Relaxed crystal structures

LaYMoO6 (Aea2), relaxed in r2SCAN+rVV10:
{"group": "Aea2", "cell": {"a": 5.603, "b": 5.591, "c": 15.79}, "sites": [["Mo", "4a", 0, 0, 0], ["La", "4a", 0, 0, 0.6789], ["Y", "4a", 0, 0, 0.33], ["O", "8b", 0.2566, 0.248, 0.26], ["O", "8b", 0.1716, 0.1724, 0.0726], ["O", "8b", 0.1732, 0.8251, 0.928]]}

YMoBO6 (P21), relaxed in r2SCAN+rVV10:
{"group": "P2_1", "cell": {"a": 5.85, "b": 4.017, "c": 8.942, "beta": 98.79}, "sites": [["Y", "2a", 0.634, 0.464, 0.1924], ["B", "2a", 0.1171, 0.3858, 0.9959], ["Mo", "2a", 0.2193, 0.0601, 0.3583], ["O", "2a", 0.0712, 0.0526, 0.9622], ["O", "2a", 0.3329, 0.4921, 1], ["O", "2a", 0.4599, 0.9773, 0.2543], ["O", "2a", 0.9324, 0.9953, 0.2616], ["O", "2a", 0.2556, 0.9786, 0.5535], ["O", "2a", 0.2374, 0.4948, 0.3441]]}

LaMoBO6 (P21), relaxed in PBE:
{"group": "P2_1", "cell": {"a": 6.039, "b": 4.21, "c": 9.434, "beta": 98.94}, "sites": [["La", "2a", 0.6352, 0.464, 0.1988], ["B", "2a", 0.1142, 0.3845, 0.9971], ["Mo", "2a", 0.215, 0.8933, 0.3551], ["O", "2a", 0.068, 0.0607, 0.9707], ["O", "2a", 0.3243, 0.4839, 0.9957], ["O", "2a", 0.4487, 0.9791, 0.2573], ["O", "2a", 0.9366, 0.9863, 0.2685], ["O", "2a", 0.2609, 0.9793, 0.5405], ["O", "2a", 0.2283, 0.4776, 0.3395]]}

BiMoBO6 (P21), relaxed in r2SCAN+rVV10:
{"group": "P2_1", "cell": {"a": 6.029, "b": 4.156, "c": 9.208, "beta": 100.48}, "sites": [["Bi", "2a", 0.6451, 0.464, 0.1907], ["B", "2a", 0.1132, 0.4793, 0.9942], ["Mo", "2a", 0.2149, 0.1708, 0.3631], ["O", "2a", 0.0707, 0.1534, 0.9785], ["O", "2a", 0.3243, 0.5851, 0.9949], ["O", "2a", 0.439, 1.0795, 0.2577], ["O", "2a", 0.9303, 1.0929, 0.2698], ["O", "2a", 0.269, 1.0715, 0.5507], ["O", "2a", 0.22, 0.5871, 0.3525]]}

LuMoBO6 (P21), relaxed in r2SCAN+rVV10:
{"group": "P2_1", "cell": {"a": 5.893, "b": 4.096, "c": 8.334, "beta": 98.05}, "sites": [["Lu", "2a", 0.6306, 0.405, 0.173], ["B", "2a", 0.0964, 0.3816, 0.9553], ["Mo", "2a", 0.2265, 0.037, 0.3585], ["O", "2a", 0.0744, 0.0322, 0.9612], ["O", "2a", 0.3302, 0.4736, -0.0025], ["O", "2a", 0.4791, 0.9435, 0.2712], ["O", "2a", 0.9487, -0.0285, 0.2297], ["O", "2a", 0.23, 0.9474, 0.5645], ["O", "2a", 0.2453, 0.4597, 0.3504]]}

YMoBO6 (P21), relaxed in r2SCAN+rVV10:
{"group": "P2_1", "cell": {"a": 5.944, "b": 4.105, "c": 8.464, "beta": 98.06}, "sites": [["Y", "2a", 0.6295, 0.405, 0.1757], ["B", "2a", 0.0958, 0.3651, 0.9557], ["Mo", "2a", 0.2246, 0.0176, 0.3557], ["O", "2a", 0.0721, 0.0171, 0.963], ["O", "2a", 0.3286, 0.4532, -0.0062], ["O", "2a", 0.4775, 0.9256, 0.2724], ["O", "2a", 0.9498, -0.0516, 0.2293], ["O", "2a", 0.2271, 0.9289, 0.5581], ["O", "2a", 0.244, 0.44, 0.346]]}

YAlMoO6 (P21), relaxed in PBE:
{"group": "P2_1", "cell": {"a": 6.196, "b": 5.572, "c": 8.248, "beta": 93.6}, "sites": [["Y", "2a", 0.5864, 0.621, 0.1676], ["Al", "2a", 0.0946, 0.4841, 0.9426], ["Mo", "2a", 0.237, 0.1018, 0.3737], ["O", "2a", 0.0653, 0.1627, 0.936], ["O", "2a", 0.3791, 0.493, -0.0381], ["O", "2a", 0.3722, 0.8398, 0.3185], ["O", "2a", 0.9761, 1.0997, 0.2597], ["O", "2a", 0.2069, 1.1098, 0.5852], ["O", "2a", 0.3917, 0.3448, 0.3119]]}

LaScMoO6 (P21212), relaxed in r2SCAN+rVV10:
{"group": "P2_12_12", "cell": {"a": 5.131, "b": 5.225, "c": 8.705}, "sites": [["Sc", "2a", 0, 0, 0.9849], ["Mo", "2b", 0, 0.5, 0.2595], ["La", "2b", 0, 0.5, 0.6606], ["O", "4c", 0.1421, 0.6976, 0.4133], ["O", "4c", 0.2347, 0.7912, 0.8062], ["O", "4c", 0.2182, 0.7466, 0.1151]]}

YMoSbO6 (P21), relaxed in PBE:
{"group": "P2_1", "cell": {"a": 6.541, "b": 5.888, "c": 8.208, "beta": 90.96}, "sites": [["Y", "2a", 0.4128, 0.705, 0.1711], ["Sb", "2a", 0.1056, 0.488, 0.864], ["Mo", "2a", 0.2326, 0.223, 0.4571], ["O", "2a", -0.0852, 0.2446, 0.9526], ["O", "2a", 0.3745, 0.4234, 0.9796], ["O", "2a", 0.2914, 0.986, 0.3279], ["O", "2a", 0.9764, 0.2827, 0.4282], ["O", "2a", 0.2874, 0.2125, 0.6766], ["O", "2a", 0.3655, 0.4571, 0.3739]]}

CaZrMoO6 (P21212), relaxed in PBE:
{"group": "P2_12_12", "cell": {"a": 5.123, "b": 5.191, "c": 9.074}, "sites": [["Zr", "2a", 0, 0, 0.968], ["Mo", "2b", 0, 0.5, 0.2766], ["Ca", "2b", 0, 0.5, 0.6391], ["O", "4c", 0.1474, 0.7112, 0.4068], ["O", "4c", 0.212, 0.8021, 0.7828], ["O", "4c", 0.1915, 0.7378, 0.0965]]}

SrZrMoO6 (P21212), relaxed in PBE:
{"group": "P2_12_12", "cell": {"a": 5.17, "b": 5.357, "c": 9.25}, "sites": [["Zr", "2a", 0, 0, 0.9733], ["Mo", "2b", 0, 0.5, 0.2718], ["Sr", "2b", 0, 0.5, 0.6493], ["O", "4c", 0.1343, 0.7089, 0.4006], ["O", "4c", 0.2183, 0.8167, 0.793], ["O", "4c", 0.2046, 0.7486, 0.0951]]}

CaHfMoO6 (P21212), relaxed in r2SCAN+rVV10:
{"group": "P2_12_12", "cell": {"a": 5.058, "b": 5.12, "c": 8.89}, "sites": [["Hf", "2a", 0, 0, 0.9679], ["Mo", "2b", 0, 0.5, 0.2784], ["Ca", "2b", 0, 0.5, 0.6425], ["O", "4c", 0.1464, 0.7132, 0.4106], ["O", "4c", 0.2122, 0.8018, 0.7851], ["O", "4c", 0.1958, 0.7426, 0.0992]]}

LiTaMoO6 (P21212), relaxed in r2SCAN+rVV10:
{"group": "P2_12_12", "cell": {"a": 4.932, "b": 4.695, "c": 8.913}, "sites": [["Ta", "2a", 0, 0, 0.9359], ["Mo", "2b", 0, 0.5, 0.2929], ["Li", "2b", 0, 0.5, 0.6291], ["O", "4c", 0.1575, 0.7381, 0.4102], ["O", "4c", 0.189, 0.7913, 0.7724], ["O", "4c", 0.1728, 0.7421, 0.0822]]}
